Relaxed structures: P-421m BaSe3(101) on Pnma GeS(100)

1 cell of BaSe3(101) on 4 of GeS(100), with [010] along [010]; the film is strained by +4.5% and −1.4% in the plane and −0.2% along its normal. The learned potential PET-MAD placed the film on the substrate, for up to three pairs of terminations. DFT then relaxed up to 6 Å on each side of the interface, with the rest of the substrate held and the rest of the film rigid, and the same atoms of each slab alone.

The interface (14 Ba, 40 Ge, 40 S and 42 Se atoms), relaxed in r2SCAN+rVV10:
136
Lattice="7.2042 0 0 0 8.8186 0 0 0 64.8" pbc="T T F"
Ge 2.701 2.646 6.834
Ge 6.303 2.646 6.834
Ge 2.701 7.055 6.834
Ge 6.303 7.055 6.834
S 0.903 4.247 7.145
S 4.505 4.247 7.145
S 0.903 8.656 7.145
S 4.505 8.656 7.145
S 2.705 2.056 9.176
S 6.307 2.056 9.176
S 2.705 6.465 9.176
S 6.307 6.465 9.176
Ge 0.904 0.457 9.477
Ge 4.506 0.457 9.477
Ge 0.904 4.867 9.477
Ge 4.506 4.867 9.477
Ge 2.702 3.83 12.199
Ge 6.304 3.83 12.199
Ge 2.702 8.239 12.199
Ge 6.304 8.239 12.199
S 0.9 2.235 12.494
S 4.503 2.235 12.494
S 0.9 6.644 12.494
S 4.503 6.644 12.494
S 2.702 0.03 14.564
S 6.304 0.03 14.564
S 2.702 4.44 14.564
S 6.304 4.44 14.564
Ge 0.9 1.626 14.86
Ge 4.503 1.626 14.86
Ge 0.9 6.035 14.86
Ge 4.503 6.035 14.86
Ge 2.702 2.784 17.458
Ge 6.304 2.784 17.458
Ge 2.702 7.193 17.458
Ge 6.304 7.193 17.458
S 0.9 4.379 17.754
S 4.503 4.379 17.754
S 0.9 8.788 17.754
S 4.503 8.788 17.754
S 2.702 2.174 19.823
S 6.304 2.174 19.823
S 2.702 6.584 19.823
S 6.304 6.584 19.823
Ge 0.9 0.579 20.119
Ge 4.503 0.579 20.119
Ge 0.9 4.988 20.119
Ge 4.503 4.988 20.119
Ge 2.702 3.83 22.718
Ge 6.304 3.83 22.718
Ge 2.702 8.239 22.718
Ge 6.304 8.239 22.718
S 0.9 2.235 23.013
S 4.503 2.235 23.013
S 0.9 6.644 23.013
S 4.503 6.644 23.013
S 2.702 0.03 25.083
S 6.304 0.03 25.083
S 2.702 4.44 25.083
S 6.304 4.44 25.083
Ge 0.9 1.626 25.378
Ge 4.503 1.626 25.378
Ge 0.9 6.035 25.378
Ge 4.503 6.035 25.378
Ge 2.684 7.16 28.029
Ge 6.318 7.163 27.996
Ge 2.716 2.649 28.155
Ge 6.29 2.65 28.154
S 4.489 4.273 28.311
S 0.911 4.251 28.399
S 0.893 8.749 28.41
S 4.512 8.721 28.383
S 6.325 6.479 30.339
S 2.684 6.546 30.364
S 6.281 2.1 30.527
S 2.715 2.044 30.559
Ge 4.488 4.985 30.646
Ge 0.92 4.916 30.685
Ge 4.529 0.395 30.793
Ge 0.872 0.467 30.83
Se 4.973 6.503 33.155
Ba 3.689 3.434 33.591
Se 0.057 3.003 34.02
Se 2.318 0.27 34.222
Se 5.822 1.192 34.509
Se 3.583 7.192 34.947
Ba 0.034 7.042 35.373
Se 1.327 3.791 35.88
Se 4.974 4.479 36.55
Ba 3.588 1.344 37.168
Se 7.163 0.957 37.82
Se 2.185 6.981 38.006
Se 5.81 7.862 38.248
Se 3.569 5.074 38.374
Ba 7.196 4.64 39.005
Se 1.359 1.541 39.661
Se 4.959 2.214 40.197
Ba 3.597 7.936 40.849
Se 7.183 7.5 41.475
Se 2.215 4.78 41.589
Se 5.815 5.592 41.911
Se 3.569 2.862 42.028
Ba 7.196 2.428 42.658
Se 1.359 8.148 43.315
Se 4.959 0.002 43.85
Ba 3.597 5.724 44.503
Se 7.183 5.288 45.129
Se 2.215 2.567 45.242
Se 5.815 3.38 45.565
Se 3.569 0.65 45.681
Ba 7.196 0.215 46.312
Se 1.359 5.936 46.969
Se 4.959 6.609 47.504
Ba 3.597 3.512 48.157
Se 7.183 3.076 48.783
Se 2.215 0.355 48.896
Se 5.815 1.167 49.219
Se 3.569 7.256 49.335
Ba 7.196 6.822 49.966
Se 1.359 3.724 50.623
Se 4.959 4.396 51.158
Ba 3.597 1.3 51.811
Se 7.183 0.864 52.437
Se 2.215 6.962 52.55
Se 5.788 7.797 52.87
Se 3.55 5.029 52.973
Ba 7.179 4.69 53.599
Se 1.408 1.524 54.226
Se 4.949 2.193 54.8
Ba 3.552 7.763 55.55
Se 0.061 7.655 56.075
Se 2.19 4.769 56.249
Se 5.944 5.721 56.589
Se 3.656 2.96 56.651
Ba 0.081 2.473 57.011
Se 1.291 8.414 57.953

The strained slab of P-421m BaSe3(101) alone (14 Ba and 42 Se atoms), relaxed in r2SCAN+rVV10:
56
Lattice="7.2042 0 0 0 8.8186 0 0 0 38.4" pbc="T T F"
Se 4.915 6.387 6.679
Ba 3.691 3.499 7.568
Se 0.051 3.063 7.944
Se 2.342 0.231 8.025
Se 5.832 1.22 8.342
Se 3.674 7.131 8.558
Ba 7.164 7.021 9.048
Se 1.357 3.775 9.801
Se 5.006 4.464 10.369
Ba 3.594 1.289 10.989
Se 7.187 0.958 11.611
Se 2.21 6.992 11.735
Se 5.839 7.851 12.02
Se 3.58 5.096 12.169
Ba 0.003 4.661 12.8
Se 1.37 1.563 13.457
Se 4.97 2.236 13.992
Ba 3.608 7.958 14.645
Se 7.194 7.522 15.271
Se 2.226 4.801 15.384
Se 5.827 5.613 15.707
Se 3.58 2.883 15.823
Ba 0.003 2.449 16.453
Se 1.37 8.169 17.11
Se 4.97 0.024 17.646
Ba 3.608 5.746 18.299
Se 7.194 5.309 18.924
Se 2.226 2.589 19.038
Se 5.827 3.401 19.36
Se 3.58 0.671 19.477
Ba 0.003 0.237 20.107
Se 1.37 5.957 20.764
Se 4.97 6.63 21.299
Ba 3.608 3.534 21.952
Se 7.194 3.097 22.578
Se 2.226 0.377 22.691
Se 5.827 1.189 23.014
Se 3.58 7.278 23.131
Ba 0.003 6.843 23.761
Se 1.37 3.745 24.418
Se 4.97 4.418 24.953
Ba 3.608 1.322 25.606
Se 7.194 0.885 26.232
Se 2.226 6.983 26.345
Se 5.8 7.819 26.666
Se 3.562 5.051 26.768
Ba 7.191 4.712 27.394
Se 1.419 1.546 28.021
Se 4.96 2.215 28.595
Ba 3.563 7.785 29.345
Se 0.072 7.676 29.871
Se 2.201 4.791 30.044
Se 3.667 2.981 30.446
Se 5.956 5.742 30.384
Ba 0.092 2.494 30.806
Se 1.302 8.436 31.748
